Relaxed structures from a DFT study of interstitial B at the 30° Shockley partial in Si (Fd-3m)

They can include metastable forms and reference structures, such as a clean host or a free molecule. Learned potentials proposed many of the starting structures, and made any amorphous part.

The defect in the perfect supercell (BSi576, net moment 1 μB), relaxed in r2SCAN:
577
Lattice="20.0042 -18.8602 0 20.0042 18.8602 0 0 0 15.3993" pbc="T T T"
Si 20.009 -16.495 0.004
Si 22.23 -15.713 0
Si 15.561 -13.347 0.004
Si 17.785 -12.566 0
Si 11.112 -10.212 0.003
Si 13.335 -9.427 0
Si 13.335 -7.071 -0.001
Si 8.889 -6.287 0.001
Si 8.889 -3.93 0
Si 35.577 -3.911 0.025
Si 4.443 -3.145 0.003
Si 4.444 -0.787 0.001
Si 37.796 -0.771 0.013
Si 31.109 -0.713 0.043
Si 0.009 0.008 0.009
Si 26.675 0.001 -0.001
Si 33.348 0.033 0.021
Si 26.673 2.359 0.002
Si 33.343 2.383 0.015
Si 22.227 3.143 -0.001
Si 28.894 3.151 0.007
Si 35.569 3.16 0.008
Si 22.226 5.501 0.001
Si 28.893 5.507 0.004
Si 24.448 6.287 0.002
Si 31.116 6.292 0.005
Si 17.779 8.643 0.002
Si 24.447 8.645 0.004
Si 20.002 9.431 0.004
Si 26.67 9.432 0.004
Si 19.999 11.788 0.009
Si 26.67 11.789 0.004
Si 22.223 12.573 0.005
Si 22.224 14.93 0.006
Si 17.793 15.73 0.019
Si 31.09 -3.05 0.084
Si 15.665 12.583 0.092
Si 13.485 11.777 0.215
Si 18.896 -15.711 1.928
Si 18.894 -13.354 1.925
Si 25.563 -13.359 1.916
Si 14.448 -12.565 1.929
Si 21.117 -12.57 1.921
Si 14.447 -10.209 1.926
Si 21.117 -10.213 1.918
Si 27.786 -10.217 1.908
Si 10 -9.427 1.928
Si 16.67 -9.427 1.922
Si 23.34 -9.429 1.913
Si 9.999 -7.071 1.927
Si 16.67 -7.071 1.92
Si 23.357 -7.071 1.903
Si 30.02 -7.073 1.886
Si 12.222 -6.286 1.923
Si 18.893 -6.287 1.916
Si 25.589 -6.29 1.887
Si 5.555 -3.929 1.928
Si 12.224 -3.93 1.922
Si 18.896 -3.931 1.917
Si 25.57 -3.931 1.914
Si 7.778 -3.145 1.925
Si 14.448 -3.145 1.92
Si 21.118 -3.144 1.917
Si 27.794 -3.148 1.913
Si 34.465 -3.127 1.947
Si 1.118 -0.781 1.933
Si 7.779 -0.788 1.923
Si 14.448 -0.789 1.918
Si 21.118 -0.786 1.919
Si 27.789 -0.784 1.923
Si 34.456 -0.77 1.94
Si 3.339 0.003 1.928
Si 10.002 -0.003 1.92
Si 16.672 -0.003 1.917
Si 23.341 0 1.921
Si 36.68 0.011 1.937
Si 3.337 2.36 1.924
Si 10.003 2.354 1.917
Si 16.671 2.354 1.916
Si 23.339 2.358 1.923
Si 29.999 2.392 1.946
Si 36.677 2.367 1.932
Si 5.559 3.144 1.92
Si 12.225 3.142 1.914
Si 18.893 3.142 1.921
Si 25.561 3.145 1.926
Si 32.228 3.161 1.938
Si 12.226 5.5 1.909
Si 18.892 5.5 1.923
Si 25.56 5.503 1.928
Si 32.228 5.515 1.933
Si 7.781 6.286 1.912
Si 14.449 6.289 1.913
Si 21.114 6.287 1.926
Si 27.781 6.291 1.93
Si 21.114 8.644 1.929
Si 27.781 8.648 1.929
Si 14.447 8.651 1.903
Si 10.005 9.43 1.906
Si 16.678 9.433 1.93
Si 23.337 9.43 1.93
Si 23.337 11.788 1.932
Si 25.559 12.574 1.929
Si 18.905 14.938 1.943
Si 21.124 15.723 1.936
Si 32.228 -6.263 1.994
Si 32.24 -3.904 1.956
Si 29.996 0.045 1.959
Si 16.751 11.789 1.998
Si 18.95 12.581 1.965
Si 22.228 -15.715 3.849
Si 22.227 -13.358 3.845
Si 17.781 -12.57 3.849
Si 24.45 -12.573 3.841
Si 17.781 -10.213 3.846
Si 24.451 -10.216 3.837
Si 20.004 -9.429 3.842
Si 26.674 -9.43 3.833
Si 13.334 -7.07 3.848
Si 20.009 -7.072 3.836
Si 26.677 -7.072 3.825
Si 15.557 -6.287 3.844
Si 22.234 -6.287 3.828
Si 28.901 -6.287 3.811
Si 15.56 -3.931 3.843
Si 22.231 -3.93 3.84
Si 28.9 -3.928 3.843
Si 11.112 -3.145 3.847
Si 17.784 -3.147 3.841
Si 24.454 -3.145 3.839
Si 11.114 -0.788 3.845
Si 17.785 -0.791 3.84
Si 24.452 -0.787 3.845
Si 6.67 -0.001 3.849
Si 13.337 -0.003 3.842
Si 20.006 -0.001 3.844
Si 26.674 0 3.847
Si 6.669 2.357 3.845
Si 13.337 2.354 3.838
Si 20.006 2.356 3.846
Si 8.892 3.141 3.841
Si 15.56 3.14 3.839
Si 22.228 3.143 3.848
Si 8.892 5.499 3.837
Si 15.56 5.498 3.837
Si 11.115 6.284 3.834
Si 11.116 8.642 3.83
Si 13.338 9.431 3.834
Si 20.005 -16.5 3.853
Si 15.558 -13.354 3.853
Si 11.111 -10.209 3.854
Si 13.334 -9.426 3.851
Si 8.887 -6.286 3.852
Si 8.889 -3.93 3.85
Si 35.57 -3.924 3.87
Si 4.448 -3.142 3.856
Si 31.118 -3.129 3.873
Si 4.448 -0.785 3.853
Si 31.118 -0.771 3.865
Si 37.789 -0.781 3.861
Si 0.003 0.003 3.857
Si 33.342 0.01 3.864
Si 26.672 2.359 3.852
Si 33.34 2.367 3.86
Si 35.563 3.15 3.857
Si 28.888 3.163 3.867
Si 22.226 5.501 3.851
Si 28.89 5.516 3.861
Si 17.784 6.284 3.85
Si 24.448 6.288 3.853
Si 31.114 6.296 3.857
Si 17.783 8.64 3.855
Si 24.448 8.645 3.855
Si 20.007 9.429 3.857
Si 26.669 9.433 3.855
Si 13.35 11.79 3.881
Si 20.036 11.787 3.884
Si 26.668 11.789 3.856
Si 15.575 12.578 3.882
Si 22.248 12.575 3.871
Si 22.231 14.932 3.861
Si 17.788 15.721 3.866
Si 30.005 -7.077 5.739
Si 25.554 -6.288 5.747
Si 18.892 -15.716 5.777
Si 18.891 -13.358 5.774
Si 25.56 -13.362 5.766
Si 14.446 -12.57 5.777
Si 21.114 -12.574 5.77
Si 14.446 -10.213 5.775
Si 21.114 -10.217 5.766
Si 27.782 -10.22 5.758
Si 9.999 -9.426 5.779
Si 16.669 -9.429 5.771
Si 23.336 -9.431 5.761
Si 10 -7.07 5.777
Si 16.67 -7.072 5.767
Si 23.333 -7.074 5.756
Si 12.223 -6.286 5.773
Si 18.892 -6.287 5.761
Si 32.225 -6.285 5.776
Si 5.556 -3.93 5.781
Si 12.225 -3.93 5.771
Si 18.895 -3.93 5.767
Si 25.562 -3.93 5.766
Si 32.23 -3.926 5.793
Si 7.779 -3.145 5.776
Si 14.448 -3.147 5.768
Si 21.118 -3.144 5.766
Si 27.785 -3.144 5.768
Si 34.453 -3.14 5.793
Si 1.111 -0.786 5.781
Si 7.78 -0.788 5.773
Si 14.45 -0.791 5.765
Si 21.117 -0.787 5.769
Si 27.785 -0.785 5.773
Si 34.452 -0.782 5.788
Si 3.334 -0.001 5.777
Si 10.002 -0.004 5.769
Si 16.674 -0.009 5.763
Si 23.34 -0.001 5.77
Si 30.005 0.006 5.789
Si 36.675 0.003 5.785
Si 16.675 2.345 5.759
Si 3.333 2.357 5.773
Si 10.002 2.353 5.766
Si 23.338 2.357 5.774
Si 30.005 2.364 5.785
Si 36.673 2.36 5.781
Si 5.556 3.141 5.769
Si 12.226 3.137 5.763
Si 18.895 3.14 5.771
Si 25.56 3.143 5.777
Si 32.227 3.15 5.784
Si 12.226 5.494 5.758
Si 18.894 5.498 5.775
Si 25.559 5.502 5.778
Si 32.227 5.507 5.78
Si 7.778 6.283 5.762
Si 14.449 6.278 5.762
Si 21.116 6.286 5.777
Si 27.779 6.296 5.784
Si 14.449 8.636 5.756
Si 21.115 8.643 5.782
Si 27.78 8.651 5.782
Si 10.001 9.425 5.754
Si 16.67 9.429 5.779
Si 23.337 9.43 5.782
Si 16.675 11.788 5.807
Si 23.343 11.787 5.797
Si 18.897 12.573 5.795
Si 25.563 12.574 5.787
Si 18.894 14.931 5.791
Si 21.116 15.717 5.785
Si 28.872 -6.294 7.65
Si 20.002 -16.504 7.702
Si 22.224 -15.719 7.698
Si 15.557 -13.357 7.702
Si 22.223 -13.362 7.694
Si 17.779 -12.573 7.698
Si 24.445 -12.578 7.69
Si 11.112 -10.211 7.702
Si 17.779 -10.216 7.695
Si 24.444 -10.221 7.686
Si 13.335 -9.427 7.7
Si 20.001 -9.431 7.691
Si 26.665 -9.436 7.681
Si 13.337 -7.071 7.697
Si 19.997 -7.073 7.687
Si 26.654 -7.079 7.67
Si 8.891 -6.287 7.704
Si 15.56 -6.286 7.694
Si 22.216 -6.287 7.679
Si 8.89 -3.931 7.7
Si 15.56 -3.93 7.694
Si 22.227 -3.93 7.691
Si 28.893 -3.936 7.692
Si 35.56 -3.932 7.717
Si 4.441 -3.146 7.706
Si 11.113 -3.147 7.697
Si 17.784 -3.146 7.692
Si 24.451 -3.143 7.691
Si 31.115 -3.147 7.718
Si 4.443 -0.789 7.701
Si 11.114 -0.792 7.693
Si 17.784 -0.789 7.692
Si 24.451 -0.786 7.696
Si 31.117 -0.786 7.713
Si 37.783 -0.787 7.71
Si 6.666 -0.005 7.697
Si 13.338 -0.01 7.69
Si 20.006 -0.002 7.694
Si 26.674 -0.001 7.7
Si 33.338 0.003 7.712
Si 13.339 2.345 7.685
Si 6.666 2.352 7.694
Si 20.005 2.355 7.696
Si 26.672 2.357 7.702
Si 33.338 2.361 7.707
Si 8.889 3.136 7.69
Si 15.565 3.121 7.682
Si 22.227 3.142 7.699
Si 28.893 3.149 7.707
Si 35.561 3.145 7.705
Si 8.888 5.493 7.686
Si 15.568 5.471 7.674
Si 22.226 5.499 7.702
Si 28.893 5.506 7.705
Si 11.112 6.275 7.682
Si 17.78 6.285 7.699
Si 24.448 6.286 7.704
Si 31.115 6.293 7.704
Si 11.111 8.632 7.677
Si 17.778 8.645 7.706
Si 24.448 8.644 7.706
Si 13.335 9.414 7.68
Si 20 9.43 7.706
Si 26.669 9.434 7.707
Si 13.341 11.775 7.671
Si 19.984 11.788 7.73
Si 26.673 11.789 7.71
Si 15.557 12.57 7.731
Si 22.213 12.571 7.717
Si 22.221 14.929 7.712
Si 17.778 15.715 7.715
Si 20.002 18.859 7.706
Si 32.183 -6.303 9.541
Si 18.89 -15.717 9.627
Si 18.889 -13.36 9.623
Si 25.554 -13.367 9.614
Si 14.447 -12.568 9.626
Si 21.111 -12.576 9.619
Si 14.447 -10.212 9.624
Si 21.11 -10.219 9.616
Si 27.774 -10.228 9.605
Si 10.001 -9.428 9.628
Si 16.67 -9.428 9.621
Si 23.331 -9.434 9.61
Si 10.003 -7.071 9.627
Si 16.671 -7.071 9.62
Si 23.317 -7.076 9.602
Si 29.97 -7.09 9.564
Si 12.226 -6.287 9.624
Si 18.894 -6.287 9.617
Si 25.532 -6.289 9.588
Si 5.553 -3.931 9.629
Si 12.225 -3.93 9.622
Si 18.894 -3.93 9.618
Si 25.561 -3.932 9.616
Si 32.235 -3.945 9.638
Si 7.776 -3.148 9.625
Si 14.449 -3.146 9.62
Si 21.117 -3.144 9.617
Si 27.788 -3.149 9.621
Si 34.45 -3.142 9.641
Si 1.107 -0.79 9.63
Si 7.777 -0.792 9.622
Si 14.449 -0.789 9.618
Si 21.117 -0.787 9.62
Si 27.787 -0.789 9.625
Si 34.448 -0.783 9.637
Si 3.33 -0.005 9.626
Si 10 -0.01 9.618
Si 16.672 -0.005 9.618
Si 23.34 -0.001 9.621
Si 30.007 0.007 9.635
Si 36.672 0.001 9.635
Si 9.999 2.345 9.614
Si 3.33 2.352 9.622
Si 16.672 2.351 9.617
Si 23.339 2.357 9.624
Si 30.006 2.364 9.632
Si 36.672 2.359 9.63
Si 5.552 3.136 9.618
Si 12.224 3.123 9.609
Si 18.893 3.141 9.621
Si 25.561 3.143 9.626
Si 32.228 3.152 9.63
Si 12.224 5.474 9.6
Si 18.891 5.498 9.623
Si 25.56 5.501 9.628
Si 32.228 5.508 9.628
Si 14.455 6.236 9.593
Si 7.772 6.275 9.61
Si 21.113 6.286 9.626
Si 27.782 6.29 9.63
Si 14.47 8.578 9.572
Si 21.111 8.644 9.63
Si 27.782 8.647 9.629
Si 9.992 9.412 9.598
Si 16.663 9.433 9.63
Si 23.334 9.429 9.63
Si 23.332 11.787 9.636
Si 25.556 12.573 9.631
Si 18.878 14.925 9.644
Si 21.104 15.711 9.636
Si 16.606 11.794 9.699
Si 18.849 12.567 9.655
Si 13.195 11.616 11.425
Si 22.223 -15.722 11.547
Si 22.221 -13.364 11.543
Si 17.782 -12.569 11.548
Si 24.443 -12.582 11.539
Si 17.781 -10.212 11.546
Si 24.438 -10.225 11.534
Si 13.336 -9.428 11.55
Si 20.005 -9.429 11.543
Si 26.658 -9.443 11.528
Si 13.337 -7.071 11.549
Si 20.005 -7.072 11.542
Si 26.62 -7.083 11.51
Si 15.56 -6.287 11.545
Si 22.228 -6.287 11.539
Si 28.825 -6.306 11.461
Si 8.889 -3.93 11.55
Si 15.56 -3.93 11.545
Si 22.229 -3.93 11.542
Si 28.891 -3.948 11.55
Si 11.113 -3.146 11.547
Si 17.783 -3.145 11.543
Si 24.452 -3.144 11.543
Si 11.113 -0.79 11.544
Si 17.784 -0.789 11.543
Si 24.452 -0.787 11.546
Si 6.662 -0.011 11.547
Si 13.336 -0.005 11.543
Si 20.006 -0.001 11.545
Si 26.675 0 11.549
Si 6.659 2.344 11.543
Si 13.336 2.351 11.54
Si 20.005 2.356 11.546
Si 8.882 3.121 11.538
Si 15.559 3.135 11.542
Si 22.227 3.143 11.549
Si 8.875 5.472 11.532
Si 15.559 5.491 11.539
Si 11.099 6.24 11.522
Si 17.779 6.284 11.548
Si 11.092 8.583 11.513
Si 13.331 9.293 11.478
Si 20.001 -16.505 11.551
Si 15.558 -13.352 11.551
Si 11.112 -10.212 11.552
Si 8.889 -6.287 11.551
Si 35.525 -3.931 11.582
Si 4.439 -3.148 11.554
Si 31.113 -3.146 11.557
Si 4.44 -0.792 11.551
Si 31.12 -0.783 11.559
Si 37.779 -0.789 11.56
Si 33.346 0.013 11.562
Si 26.673 2.358 11.551
Si 33.339 2.368 11.555
Si 28.894 3.149 11.556
Si 35.565 3.152 11.554
Si 22.226 5.5 11.551
Si 28.894 5.506 11.554
Si 24.448 6.287 11.552
Si 31.117 6.291 11.554
Si 17.776 8.642 11.55
Si 24.447 8.644 11.554
Si 19.998 9.43 11.555
Si 26.669 9.432 11.554
Si 19.991 11.788 11.564
Si 26.67 11.788 11.554
Si 15.404 12.563 11.639
Si 22.216 12.571 11.559
Si 22.221 14.928 11.558
Si 17.756 15.706 11.566
Si 19.999 18.855 11.554
B 31.81 -6.888 12.775
Si 29.957 -7.186 13.312
Si 14.448 8.637 13.448
Si 9.955 9.337 13.429
Si 18.91 -15.693 13.477
Si 25.543 -13.382 13.465
Si 18.902 -13.341 13.474
Si 14.448 -12.568 13.477
Si 21.123 -12.564 13.47
Si 27.742 -10.266 13.456
Si 14.447 -10.212 13.475
Si 21.119 -10.209 13.467
Si 10 -9.428 13.477
Si 16.67 -9.428 13.472
Si 23.341 -9.428 13.463
Si 10.001 -7.071 13.476
Si 16.671 -7.071 13.47
Si 23.343 -7.071 13.464
Si 12.224 -6.287 13.473
Si 18.894 -6.287 13.467
Si 25.566 -6.288 13.46
Si 5.554 -3.93 13.478
Si 12.225 -3.93 13.472
Si 18.895 -3.93 13.468
Si 25.565 -3.93 13.467
Si 7.777 -3.146 13.475
Si 14.448 -3.146 13.469
Si 21.118 -3.144 13.468
Si 27.788 -3.143 13.469
Si 34.516 -3.018 13.504
Si 1.106 -0.79 13.48
Si 7.778 -0.789 13.472
Si 14.448 -0.789 13.468
Si 21.118 -0.787 13.469
Si 27.788 -0.784 13.474
Si 34.501 -0.687 13.495
Si 3.328 -0.008 13.476
Si 10.001 -0.005 13.47
Si 16.671 -0.004 13.468
Si 23.34 0 13.471
Si 30.008 0.009 13.485
Si 36.716 0.056 13.487
Si 3.325 2.348 13.473
Si 10 2.351 13.466
Si 16.671 2.353 13.467
Si 23.339 2.357 13.473
Si 30.006 2.366 13.48
Si 36.696 2.399 13.481
Si 5.547 3.126 13.469
Si 12.224 3.136 13.465
Si 18.893 3.142 13.471
Si 25.561 3.144 13.476
Si 32.23 3.151 13.482
Si 12.22 5.492 13.457
Si 18.891 5.499 13.473
Si 25.56 5.502 13.477
Si 32.228 5.508 13.479
Si 7.759 6.248 13.459
Si 14.443 6.279 13.464
Si 21.114 6.286 13.475
Si 27.782 6.291 13.478
Si 21.112 8.644 13.478
Si 27.782 8.647 13.478
Si 16.667 9.429 13.476
Si 23.335 9.43 13.479
Si 16.64 11.786 13.501
Si 23.335 11.787 13.48
Si 18.87 12.57 13.485
Si 25.558 12.573 13.478
Si 18.883 14.929 13.486
Si 21.107 15.713 13.482
Si 32.263 -3.614 13.561
Si 32.94 -5.774 13.82
Si 28.98 -6.296 15.312
Si 22.229 -13.355 15.396
Si 24.452 -12.572 15.391
Si 17.783 -10.21 15.397
Si 24.453 -10.213 15.388
Si 20.006 -9.428 15.393
Si 26.677 -9.43 15.382
Si 20.007 -7.071 15.391
Si 26.729 -7.068 15.36
Si 15.558 -6.287 15.395
Si 22.23 -6.286 15.388
Si 15.56 -3.93 15.394
Si 22.231 -3.929 15.392
Si 28.911 -3.933 15.384
Si 11.113 -3.145 15.397
Si 17.783 -3.145 15.393
Si 24.454 -3.144 15.392
Si 11.113 -0.789 15.394
Si 17.784 -0.788 15.393
Si 24.453 -0.786 15.395
Si 6.667 -0.003 15.397
Si 13.336 -0.004 15.393
Si 20.006 -0.001 15.394
Si 6.667 2.354 15.394
Si 13.336 2.353 15.39
Si 20.005 2.356 15.396
Si 8.891 3.139 15.391
Si 15.559 3.139 15.391
Si 8.89 5.496 15.387
Si 15.558 5.497 15.389
Si 11.114 6.287 15.381
Si 17.78 6.285 15.398
Si 11.099 8.647 15.372
Si 13.328 9.433 15.368
